Relaxed structures from a DFT study of an O vacancy near the interface of amorphous HfO2 on amorphous InGa3Zn2O8

They can include metastable forms and reference structures, such as a clean host or a free molecule. Learned potentials proposed many of the starting structures, and made any amorphous part.

A periodic cell (Ga30Hf40In10O159Zn20), relaxed in r2SCAN:
259
Lattice="11 0 0 0 11 0 0 0 25.96" pbc="T T T"
O 6.286 8.382 0.003
Ga 0.858 4.843 0.2
O 0.629 1.343 0.385
Ga 1.812 9.358 0.56
O 4.509 5.737 0.732
O 4.295 10.986 0.666
O 0.524 8.06 0.818
O 3.45 8.456 0.919
Zn 4.764 1.891 0.984
O 10.267 5.832 0.95
In 9.728 2.44 1.093
O 7.686 9.965 1.316
Zn 7.273 0.852 1.72
O 1.83 5.516 1.681
O 7.177 5.867 1.703
Zn 7.074 7.973 1.791
In 9.783 9.82 1.823
O 1.038 10.375 1.936
Ga 1.404 1.305 2.134
O 6.208 2.619 2.139
Zn 5.709 4.579 2.086
Ga 4.507 9.777 2.107
O 3.158 2.039 2.18
Ga 0.501 6.779 2.269
O 9.034 7.792 2.327
O 0.587 3.047 2.39
O 9.332 0.862 2.468
O 8.871 3.715 2.546
Ga 8.886 5.598 2.531
In 3.464 6.778 2.475
Zn 2.64 3.853 2.711
O 5.235 8.082 2.875
O 5.775 0.059 3.014
O 1.696 7.863 3.164
O 4.247 4.915 3.385
O 3.337 10.18 3.474
Zn 7.538 2.855 3.63
O 10.579 5.797 3.557
Zn 4.058 1.022 3.707
Ga 1.497 9.672 3.734
Ga 0.18 4.081 3.904
O 10.32 9.655 3.977
O 1.174 0.774 4.062
O 8.152 6.053 4.279
In 10.085 0.813 4.5
In 9.072 7.947 4.478
Ga 6.745 10.65 4.506
O 1.914 4.295 4.572
Ga 5.465 7.868 4.736
O 7.112 8.882 4.697
O 8.015 0.993 4.935
O 3.475 6.924 4.871
O 10.235 2.982 5.038
O 6.597 3.549 5.107
Ga 3.481 5.078 5.182
O 3.692 1.974 5.278
Ga 7.221 5.179 5.559
O 1.664 9.372 5.607
O 5.871 6.399 5.731
O 5.897 0.229 6.037
In 1.921 1.211 6.022
Ga 2.782 8.051 6.134
Zn 5.055 2.916 6.192
O 9.856 7.849 6.38
O 4.603 8.679 6.372
O 10.819 0.328 6.541
Zn 0.027 9.326 6.661
Ga 7.476 1.156 6.775
Ga 10.449 3.41 6.813
O 4.077 4.556 6.872
Ga 4.777 10.349 7.168
O 1.054 2.627 7.304
O 10.553 5.144 7.32
O 7.956 5.174 7.273
O 3.081 0.036 7.428
Zn 5.734 7.184 7.457
O 6.31 2.349 7.595
O 9.086 2.321 7.58
Ga 9.151 6.63 7.588
O 2.084 7.432 7.714
O 8.326 10.769 7.76
O 7.519 7.707 7.999
Ga 9.938 0.631 8.197
Zn 0.876 5.96 8.356
In 7.691 3.631 8.716
O 0.387 9.85 8.654
O 5.82 10.32 8.687
Ga 4.205 4.696 8.804
Ga 7.498 9.367 8.764
Ga 2.198 10.359 8.905
Zn 1.775 2.697 9.001
O 4.65 6.707 8.986
Zn 5.412 1.575 9.176
O 3.776 2.895 9.154
O 10.218 6.99 9.162
Ga 2.891 7.409 9.44
O 6.018 4.717 9.645
O 2.413 5.492 9.59
O 3.464 9.193 9.557
O 1.904 0.801 9.957
O 9.861 0.978 10.04
Ga 10.737 8.672 9.98
O 7.098 2.047 10.1
O 8.911 9.284 10.118
Ga 6.187 6.568 10.274
O 6.429 8.567 10.409
O 8.83 4.014 10.524
O 1.381 7.855 10.588
Ga 4.927 9.844 10.59
O 4.759 0.668 10.717
O 1.15 3.166 10.747
In 9.072 6.092 10.894
Ga 8.256 0.952 10.996
Zn 0.452 0.442 11.121
In 3.269 1.989 11.204
Ga 1.816 4.851 11.379
Zn 7.205 3.44 11.586
Ga 7.863 8.944 11.629
O 3.504 4.017 11.689
O 10.942 5.327 11.7
O 5.175 6.594 11.829
O 0.062 9.596 11.821
In 10.274 3.169 11.975
O 7.532 10.688 12.155
O 4.651 9.357 12.345
O 8.316 2.038 12.538
Ga 4.724 5.004 12.523
Ga 1.151 8.04 12.466
O 10.976 1.306 12.799
O 2.128 6.321 12.798
O 2.821 0.914 12.929
O 6.211 4.063 13.015
O 7.701 7.923 13.094
Zn 5.747 7.986 13.161
O 1.274 3.697 13.377
O 10.623 7.418 13.405
Zn 10.383 10.414 13.437
Zn 3.534 10.197 13.573
O 9.674 4.194 13.798
Hf 0.249 5.495 13.846
O 2.149 8.632 14.001
Hf 7.385 0.851 14.089
Hf 1.559 1.908 14.103
O 4.282 5.245 14.357
Zn 8.993 7.51 14.517
O 5.707 2.018 14.745
Hf 3.178 6.934 14.687
O 8.9 10.684 14.665
O 4.96 7.919 14.919
O 0.508 10.768 15.027
Hf 5.69 4.012 15.075
O 8.45 2.137 15.346
O 1.657 5.7 15.349
O 6.113 10.597 15.259
O 3.036 2.433 15.5
O 3.303 10.559 15.481
O 7.282 5.069 15.604
O 10.056 5.959 15.599
O 0.415 2.14 15.78
Hf 9.1 4.109 15.791
Hf 9.919 0.836 16.087
Hf 4.578 0.963 16.127
O 7.973 7.99 16.056
Hf 1.583 9.465 16.127
Hf 6.149 8.864 16.418
O 2.731 7.7 16.578
O -0.001 8.114 16.688
O 10.936 4.112 17.022
Hf 1.816 2.981 17.149
O 5.374 3.943 17.058
Hf 0.663 6.201 17.06
O 5.479 7.172 17.536
O 10.066 10.382 17.486
O 5.935 1.192 17.618
O 8.417 4.253 17.711
Hf 9.123 8.489 17.721
Hf 6.819 5.593 17.82
O 9.51 1.826 17.87
O 3.477 1.862 17.893
O 4.906 9.712 17.898
O 7.456 9.658 17.921
O 2.112 10.146 17.86
O 2.162 4.824 17.997
Hf 3.682 8.063 18.429
O 1.023 1.807 18.583
O 8.227 6.837 18.632
Hf 5.255 2.819 18.819
Hf 10.044 3.639 18.883
O 10.738 5.758 18.887
O 1.651 7.511 18.965
Hf 10.054 0.418 19.245
Hf 6.394 10.928 19.223
Hf 2.65 0.501 19.325
O 6.067 4.742 19.445
O 10.125 8.431 19.524
O 3.831 6.439 19.664
O 6.903 2.078 19.799
Hf 1.768 5.618 19.91
O 4.608 0.924 19.993
O 3.234 9.414 20.074
O 8.347 10.799 20.113
O 8.838 4.523 20.246
O 0.756 10.777 20.166
O 0.707 3.91 20.324
O 4.157 3.434 20.436
Hf 9.451 6.496 20.427
O 9.835 2.081 20.455
Hf 0.955 8.763 20.501
O 6.12 9.741 20.934
O 2.337 1.604 21.139
Hf 4.726 5.314 21.189
Hf 7.604 3.252 21.278
O 0.397 6.789 21.252
O 8.035 7.678 21.293
Hf 0.533 2.3 21.531
O 2.642 5.587 21.739
Hf 8.09 9.62 21.803
Hf 4.348 9.04 21.865
O 10.251 9.464 21.922
Hf 4.188 2.006 22.008
O 6.628 4.894 21.986
O 5.279 7.176 22.009
O 2.269 8.433 22.142
O 6.209 2.138 22.497
O 9.134 5.716 22.452
O 4.202 10.957 22.519
O 8.69 2.817 22.934
O 4.226 3.973 22.904
Hf 7.232 6.669 22.937
O 0.46 3.48 23.127
Hf 1.619 6.754 23.075
O 0.413 0.932 23.231
O 7.201 8.695 23.487
O 8.657 10.759 23.482
Hf 10.645 10.147 23.732
Hf 9.639 4.391 23.874
O 3.158 1.712 24.02
O 0.311 8.198 23.956
O 4.273 8.919 24.013
Hf 7.095 2.197 24.398
O 3.095 6.362 24.399
O 0.306 5.788 24.515
O 5.788 5.962 24.461
Hf 3.917 10.858 24.56
O 6.062 0.304 24.674
Hf 1.256 2.18 24.664
O 8.479 6.555 24.719
Hf 4.133 4.481 24.792
O 1.922 10.29 24.957
O 8.012 3.928 25.055
Hf 7.486 9.955 25.148
O 5.412 2.997 25.394
Hf 10.184 7.355 25.397
Hf 4.628 7.453 25.361
O 10.659 3.497 25.524
O 2.319 3.822 25.474
O 9.591 9.412 25.502
Zn 7.193 5.486 25.807
O 8.196 1.279 25.882

A periodic cell (Ga30Hf40In10O159Zn20, charge +2), relaxed in HSE06:
259
Lattice="11 0 0 0 11 0 0 0 25.96" pbc="T T T"
O 6.237 8.421 -0.001
Ga 0.844 4.878 0.15
O 0.597 1.362 0.401
Ga 1.778 9.374 0.555
O 4.469 5.765 0.748
O 4.31 10.998 0.679
O 10.236 5.869 0.941
O 0.475 8.097 0.852
O 3.412 8.471 0.925
Zn 4.735 1.914 0.964
In 9.738 2.447 1.102
O 7.686 9.985 1.285
Zn 7.258 0.849 1.708
O 1.778 5.519 1.664
O 7.149 5.837 1.671
Zn 7.042 7.969 1.746
In 9.749 9.823 1.817
O 1.002 10.381 1.945
Zn 5.638 4.596 2.025
Ga 1.369 1.292 2.135
Ga 4.49 9.767 2.098
O 3.11 2.045 2.161
O 6.176 2.631 2.154
Ga 0.473 6.78 2.268
O 8.961 7.805 2.335
O 0.555 3.017 2.449
In 3.429 6.771 2.435
O 9.314 0.874 2.503
Ga 8.86 5.659 2.486
O 8.953 3.763 2.591
Zn 2.516 3.852 2.703
O 5.222 8.062 2.855
O 5.763 0.041 3.036
O 1.684 7.838 3.18
O 4.168 4.867 3.375
Zn 7.521 2.955 3.544
O 3.306 10.176 3.456
Zn 4.007 1.019 3.631
O 10.521 5.84 3.568
Ga 1.47 9.653 3.705
Ga 0.035 4.079 3.9
O 10.289 9.611 3.977
O 1.135 0.744 4.086
O 8.073 6.094 4.238
In 10.058 0.775 4.515
In 9.024 7.948 4.478
Ga 6.699 10.609 4.533
O 1.77 4.376 4.587
Ga 5.452 7.769 4.692
O 3.519 6.914 4.827
O 7.051 8.844 4.781
O 8.024 0.856 5.022
O 10.208 2.994 5.144
O 6.663 3.54 5.122
Ga 3.392 5.049 5.117
O 3.635 2.011 5.215
Ga 7.276 5.185 5.564
O 1.642 9.37 5.59
O 5.855 6.324 5.784
O 5.822 0.284 6.037
In 1.925 1.107 5.995
Zn 5.239 2.536 5.957
Ga 2.765 8.041 6.054
O 4.561 8.69 6.302
O 9.72 7.844 6.456
O 10.743 0.222 6.555
Zn 0.024 9.246 6.659
Ga 7.542 1.068 6.827
Ga 10.489 3.234 6.934
O 3.436 4.772 6.98
Ga 4.73 10.332 7.147
O 8.239 5.141 7.169
O 1.093 2.419 7.338
Zn 5.538 7.264 7.387
O 3.045 0.015 7.458
O 9.069 2.2 7.631
O 6.339 2.302 7.563
Zn 1.626 5.393 7.596
O 1.993 7.356 7.587
Ga 9.025 6.739 7.732
O 8.278 10.662 7.846
O 10.842 4.767 7.943
Ga 9.94 0.463 8.238
O 7.338 7.543 8.285
In 7.691 3.644 8.62
O 5.739 10.137 8.642
O 0.358 9.818 8.733
Ga 4.117 4.693 8.805
O 4.477 6.777 8.887
Ga 7.439 9.334 8.874
Ga 2.156 10.4 8.96
Zn 1.78 2.616 9.069
Zn 5.451 1.686 9.186
O 3.763 2.866 9.2
O 5.964 4.716 9.318
O 10.042 6.873 9.277
Ga 2.714 7.374 9.368
O 2.467 5.441 9.637
O 3.34 9.171 9.608
Ga 10.463 5.098 9.893
O 9.838 0.91 10.041
Ga 10.687 8.533 10.033
O 1.929 0.842 10.082
O 7.125 2.217 10.136
In 6.212 6.635 10.088
O 8.922 9.205 10.155
O 8.774 4.398 10.284
O 0.671 3.485 10.413
O 6.486 8.699 10.529
O 1.313 7.77 10.596
Ga 4.866 9.787 10.576
O 4.9 0.614 10.653
Ga 8.262 1.081 10.995
Zn 0.39 0.334 11.113
In 3.466 1.873 11.272
Ga 1.858 4.829 11.44
Zn 7.456 3.678 11.617
O 3.486 3.908 11.704
O 0.044 5.443 11.672
Ga 7.939 9.075 11.724
O 5.242 6.498 11.862
O 0.064 9.53 11.862
In 10.375 3.123 12.177
O 7.61 10.82 12.202
O 4.639 9.304 12.328
O 8.473 2.184 12.476
Ga 4.719 4.927 12.543
Ga 1.184 8.009 12.487
O 0.084 1.231 12.793
O 2.202 6.306 12.826
O 2.945 0.89 12.977
O 6.236 4.011 12.971
O 7.746 7.878 13.018
Zn 5.778 7.938 13.137
O 1.283 3.633 13.226
O 10.707 7.447 13.52
Zn 10.491 10.366 13.514
Zn 3.6 10.125 13.634
O 9.727 4.249 13.824
Hf 0.286 5.542 13.854
O 2.19 8.608 14.021
Hf 7.425 0.853 14.148
Hf 1.624 1.85 14.124
O 4.337 5.21 14.367
Zn 8.981 7.445 14.502
Hf 3.231 6.911 14.713
O 8.982 10.716 14.678
O 5.75 2.031 14.766
O 5.005 7.914 14.902
Hf 5.793 4.023 15.085
O 0.639 10.857 15.06
O 6.194 10.613 15.248
O 8.493 2.154 15.342
O 1.694 5.658 15.35
O 3.042 2.411 15.501
O 3.379 10.533 15.517
O 7.373 5.072 15.602
O 10.118 5.949 15.626
O 0.393 2.264 15.702
Hf 9.191 4.102 15.848
O 8.013 7.995 16.048
Hf 9.985 0.874 16.1
Hf 4.613 0.976 16.145
Hf 1.628 9.448 16.157
Hf 6.191 8.858 16.435
O 2.764 7.679 16.584
O 0.053 8.117 16.698
Hf 1.844 3.003 17.148
O 5.437 3.965 17.052
O 10.984 4.125 17.085
Hf 0.718 6.202 17.083
O 5.526 7.18 17.531
O 10.133 10.391 17.465
O 5.973 1.205 17.613
O 8.463 4.268 17.731
Hf 9.168 8.498 17.713
Hf 6.863 5.598 17.839
O 9.556 1.842 17.864
O 3.524 1.881 17.877
O 4.962 9.712 17.907
O 7.505 9.669 17.9
O 2.192 10.095 17.879
O 2.204 4.836 18.004
Hf 3.712 8.074 18.448
O 1.079 1.767 18.516
O 8.27 6.852 18.637
Hf 5.29 2.828 18.821
Hf 10.081 3.652 18.927
O 10.779 5.772 18.914
O 1.687 7.515 18.976
Hf 10.085 0.413 19.236
Hf 6.422 10.931 19.213
Hf 2.691 0.504 19.313
O 6.125 4.732 19.46
O 10.152 8.45 19.523
O 3.861 6.436 19.657
O 6.925 2.089 19.808
Hf 1.793 5.625 19.921
O 4.639 0.94 19.978
O 3.28 9.417 20.083
O 0.794 10.784 20.149
O 8.373 10.807 20.096
O 0.757 3.893 20.316
O 8.885 4.536 20.29
O 9.914 2.069 20.431
O 4.199 3.448 20.438
Hf 9.471 6.523 20.441
Hf 0.978 8.777 20.501
O 6.142 9.762 20.918
O 2.374 1.598 21.121
Hf 4.73 5.335 21.199
Hf 7.568 3.303 21.275
O 0.412 6.805 21.262
O 8.06 7.703 21.31
Hf 0.578 2.282 21.533
O 2.66 5.623 21.745
Hf 8.101 9.648 21.792
Hf 4.377 9.069 21.871
O 10.27 9.489 21.92
Hf 4.21 2.019 22.006
O 6.62 4.939 22.004
O 5.279 7.202 22.007
O 2.28 8.46 22.137
O 6.215 2.181 22.512
O 9.127 5.756 22.502
O 4.244 10.983 22.537
O 8.696 2.818 22.89
O 4.216 3.98 22.898
Hf 7.222 6.717 22.945
O 0.492 3.469 23.128
Hf 1.621 6.797 23.071
O 0.432 0.945 23.236
O 7.129 8.758 23.442
O 8.664 10.76 23.486
Hf 10.651 10.167 23.729
Hf 9.677 4.355 23.816
O 3.167 1.728 24.034
O 0.339 8.235 23.98
O 4.24 8.94 24.02
Hf 7.097 2.245 24.406
O 3.072 6.369 24.414
O 0.282 5.813 24.497
O 5.752 5.989 24.469
Hf 3.931 10.879 24.57
O 6.086 0.346 24.704
Hf 1.267 2.182 24.68
Hf 4.116 4.501 24.77
O 8.406 6.75 24.751
O 8.022 4.001 24.972
O 1.929 10.343 24.987
Hf 7.479 9.948 25.118
O 5.415 3.047 25.414
Hf 10.171 7.384 25.386
Hf 4.596 7.475 25.354
O 10.655 3.516 25.526
O 2.309 3.838 25.471
O 9.595 9.447 25.5
Zn 7.21 5.533 25.762
O 8.198 1.391 25.922

A periodic cell (Ga30Hf40In10O159Zn20, charge +1, net moment 1 μB), relaxed in HSE06:
259
Lattice="11 0 0 0 11 0 0 0 25.96" pbc="T T T"
O 6.249 8.41 0.007
Ga 0.849 4.872 0.155
O 0.616 1.367 0.403
Ga 1.792 9.371 0.558
O 4.481 5.762 0.746
O 4.307 10.995 0.674
O 0.484 8.095 0.844
O 10.25 5.862 0.939
O 3.427 8.468 0.927
Zn 4.747 1.908 0.972
In 9.747 2.45 1.11
O 7.7 9.981 1.285
Zn 7.275 0.851 1.705
O 1.796 5.518 1.661
O 7.161 5.841 1.678
Zn 7.05 7.971 1.769
In 9.765 9.817 1.82
O 1.02 10.381 1.941
Zn 5.659 4.595 2.045
Ga 1.385 1.295 2.141
Ga 4.502 9.766 2.101
O 3.126 2.049 2.168
O 6.188 2.63 2.156
Ga 0.486 6.775 2.263
O 8.979 7.798 2.338
O 0.567 3.023 2.449
O 9.332 0.869 2.494
Ga 8.866 5.648 2.506
In 3.448 6.774 2.454
O 8.938 3.753 2.584
Zn 2.548 3.858 2.715
O 5.233 8.064 2.875
O 5.775 0.04 3.013
O 1.695 7.838 3.167
O 4.193 4.882 3.384
O 3.317 10.179 3.455
Zn 4.025 1.018 3.646
Zn 7.53 2.934 3.572
O 10.537 5.83 3.56
Ga 1.481 9.648 3.709
Ga 0.08 4.085 3.913
O 10.311 9.616 3.964
O 1.149 0.745 4.079
O 8.089 6.091 4.256
In 10.075 0.778 4.516
In 9.057 7.944 4.486
Ga 6.722 10.614 4.508
O 1.811 4.391 4.58
Ga 5.478 7.777 4.728
O 7.083 8.85 4.747
O 3.53 6.932 4.838
O 8.031 0.891 4.986
O 10.239 3.004 5.143
O 6.658 3.56 5.124
Ga 3.429 5.07 5.143
O 3.639 2.005 5.224
Ga 7.288 5.193 5.594
O 1.667 9.364 5.59
O 5.852 6.315 5.802
O 5.827 0.29 5.986
In 1.935 1.079 6.001
Zn 5.224 2.574 5.985
Ga 2.807 8.056 6.092
O 4.607 8.684 6.339
O 9.819 7.806 6.42
O 10.759 0.221 6.544
Zn 0.055 9.248 6.681
Ga 7.54 1.085 6.803
Ga 10.526 3.246 6.936
O 3.483 4.755 6.995
Ga 4.754 10.351 7.129
O 8.236 5.174 7.212
O 1.107 2.393 7.339
O 3.048 10.98 7.448
O 6.354 2.309 7.547
Zn 5.585 7.217 7.462
O 9.096 2.223 7.612
Zn 1.688 5.41 7.645
O 2.082 7.366 7.634
Ga 8.987 6.823 7.728
O 8.306 10.7 7.811
O 10.904 4.76 7.945
O 7.377 7.744 8.069
Ga 9.95 0.5 8.228
In 7.712 3.626 8.637
O 5.769 10.388 8.626
O 0.382 9.798 8.717
Ga 4.168 4.657 8.854
Ga 7.414 9.412 8.855
O 4.576 6.711 8.976
Ga 2.18 10.359 8.965
Zn 1.807 2.595 9.062
Zn 5.488 1.554 9.172
O 3.779 2.815 9.209
O 10.041 6.87 9.26
O 5.976 4.585 9.405
Ga 2.818 7.355 9.425
O 3.416 9.172 9.613
O 2.498 5.432 9.65
Ga 10.483 5.098 9.855
O 9.86 0.907 10.043
Ga 10.698 8.527 10.019
O 1.952 0.805 10.076
O 7.152 2.135 10.102
O 8.93 9.202 10.139
O 8.937 4.155 10.34
In 6.356 6.532 10.283
O 0.735 3.469 10.421
O 6.452 8.793 10.468
O 1.349 7.8 10.594
Ga 4.866 9.819 10.659
O 4.945 0.638 10.782
Ga 8.282 1.04 11.013
Zn 0.416 0.356 11.126
In 3.465 1.884 11.264
Ga 1.84 4.797 11.434
Zn 7.322 3.614 11.544
O 0.043 5.463 11.636
O 3.472 3.903 11.734
Ga 7.914 9.025 11.679
O 5.015 6.595 11.884
O 0.078 9.55 11.87
In 10.261 3.174 12.086
O 7.671 10.77 12.223
O 4.633 9.352 12.402
O 8.358 2.17 12.504
Ga 1.167 8.02 12.486
Ga 4.658 4.984 12.559
O 10.991 1.284 12.774
O 2.166 6.316 12.85
O 2.845 0.896 12.955
O 6.21 4.104 12.955
O 7.691 7.868 13.014
O 1.238 3.668 13.203
Zn 5.734 7.947 13.16
O 10.67 7.453 13.502
Zn 10.445 10.389 13.494
Zn 3.533 10.167 13.647
O 9.7 4.254 13.804
Hf 0.263 5.548 13.831
O 2.157 8.621 14.045
Hf 7.414 0.859 14.123
Hf 1.546 1.898 14.084
O 4.303 5.202 14.407
Zn 8.943 7.442 14.479
O 5.723 2.043 14.723
Hf 3.204 6.912 14.714
O 8.956 10.715 14.694
O 4.978 7.911 14.938
Hf 5.796 4.035 15.055
O 0.606 10.869 15.055
O 8.461 2.156 15.344
O 1.666 5.654 15.346
O 6.161 10.627 15.257
O 2.984 2.398 15.484
O 3.361 10.539 15.541
O 7.371 5.084 15.6
O 10.104 5.949 15.62
O 0.334 2.289 15.684
Hf 9.189 4.099 15.829
O 7.993 8 16.042
Hf 9.955 0.875 16.096
Hf 4.596 0.997 16.119
Hf 1.601 9.459 16.147
Hf 6.171 8.868 16.429
O 2.728 7.673 16.59
O 0.032 8.118 16.695
O 5.438 3.951 17.031
Hf 1.82 3.002 17.13
O 10.97 4.129 17.088
Hf 0.703 6.206 17.07
O 5.513 7.178 17.536
O 10.125 10.391 17.465
O 5.946 1.2 17.606
O 8.454 4.265 17.72
Hf 9.153 8.498 17.702
Hf 6.853 5.598 17.817
O 9.53 1.836 17.87
O 3.506 1.892 17.87
O 4.957 9.698 17.933
O 7.498 9.677 17.897
O 2.176 10.084 17.883
O 2.192 4.831 17.999
Hf 3.696 8.072 18.441
O 1.059 1.756 18.499
O 8.263 6.85 18.627
Hf 5.277 2.83 18.805
Hf 10.061 3.648 18.918
O 10.769 5.77 18.913
O 1.672 7.512 18.98
Hf 10.071 0.408 19.234
Hf 6.404 10.927 19.207
Hf 2.675 0.503 19.3
O 6.103 4.738 19.441
O 10.14 8.451 19.518
O 3.844 6.435 19.655
O 6.909 2.089 19.8
Hf 1.779 5.619 19.911
O 4.622 0.936 19.973
O 3.263 9.413 20.086
O 8.358 10.806 20.099
O 0.781 10.786 20.151
O 0.743 3.886 20.311
O 8.867 4.534 20.28
O 9.897 2.067 20.432
O 4.192 3.444 20.434
Hf 9.463 6.521 20.43
Hf 0.971 8.774 20.497
O 6.133 9.76 20.922
O 2.363 1.599 21.115
Hf 4.723 5.332 21.187
Hf 7.564 3.292 21.271
O 0.403 6.804 21.26
O 8.05 7.698 21.304
Hf 0.565 2.279 21.529
O 2.649 5.612 21.739
Hf 8.092 9.642 21.791
Hf 4.367 9.063 21.868
O 10.26 9.484 21.918
Hf 4.202 2.014 21.997
O 6.615 4.931 21.991
O 5.274 7.196 22.003
O 2.275 8.454 22.139
O 6.21 2.172 22.509
O 9.122 5.747 22.49
O 4.234 10.978 22.533
O 8.69 2.816 22.893
O 4.214 3.977 22.895
Hf 7.22 6.705 22.939
O 0.48 3.466 23.124
Hf 1.62 6.787 23.066
O 0.427 0.939 23.237
O 7.138 8.742 23.448
O 8.659 10.756 23.484
Hf 10.646 10.159 23.726
Hf 9.669 4.36 23.82
O 3.162 1.723 24.027
O 0.334 8.226 23.973
O 4.249 8.937 24.02
Hf 7.097 2.236 24.404
O 3.079 6.369 24.409
O 0.286 5.807 24.494
O 5.759 5.985 24.465
Hf 3.93 10.876 24.568
O 6.088 0.336 24.702
Hf 1.265 2.182 24.675
O 8.421 6.72 24.741
Hf 4.122 4.498 24.769
O 8.014 3.996 24.973
O 1.933 10.331 24.983
Hf 7.482 9.94 25.122
O 5.414 3.036 25.408
Hf 10.177 7.377 25.386
Hf 4.603 7.47 25.358
O 10.654 3.514 25.524
O 2.311 3.837 25.461
O 9.595 9.438 25.494
Zn 7.211 5.532 25.771
O 8.205 1.387 25.916
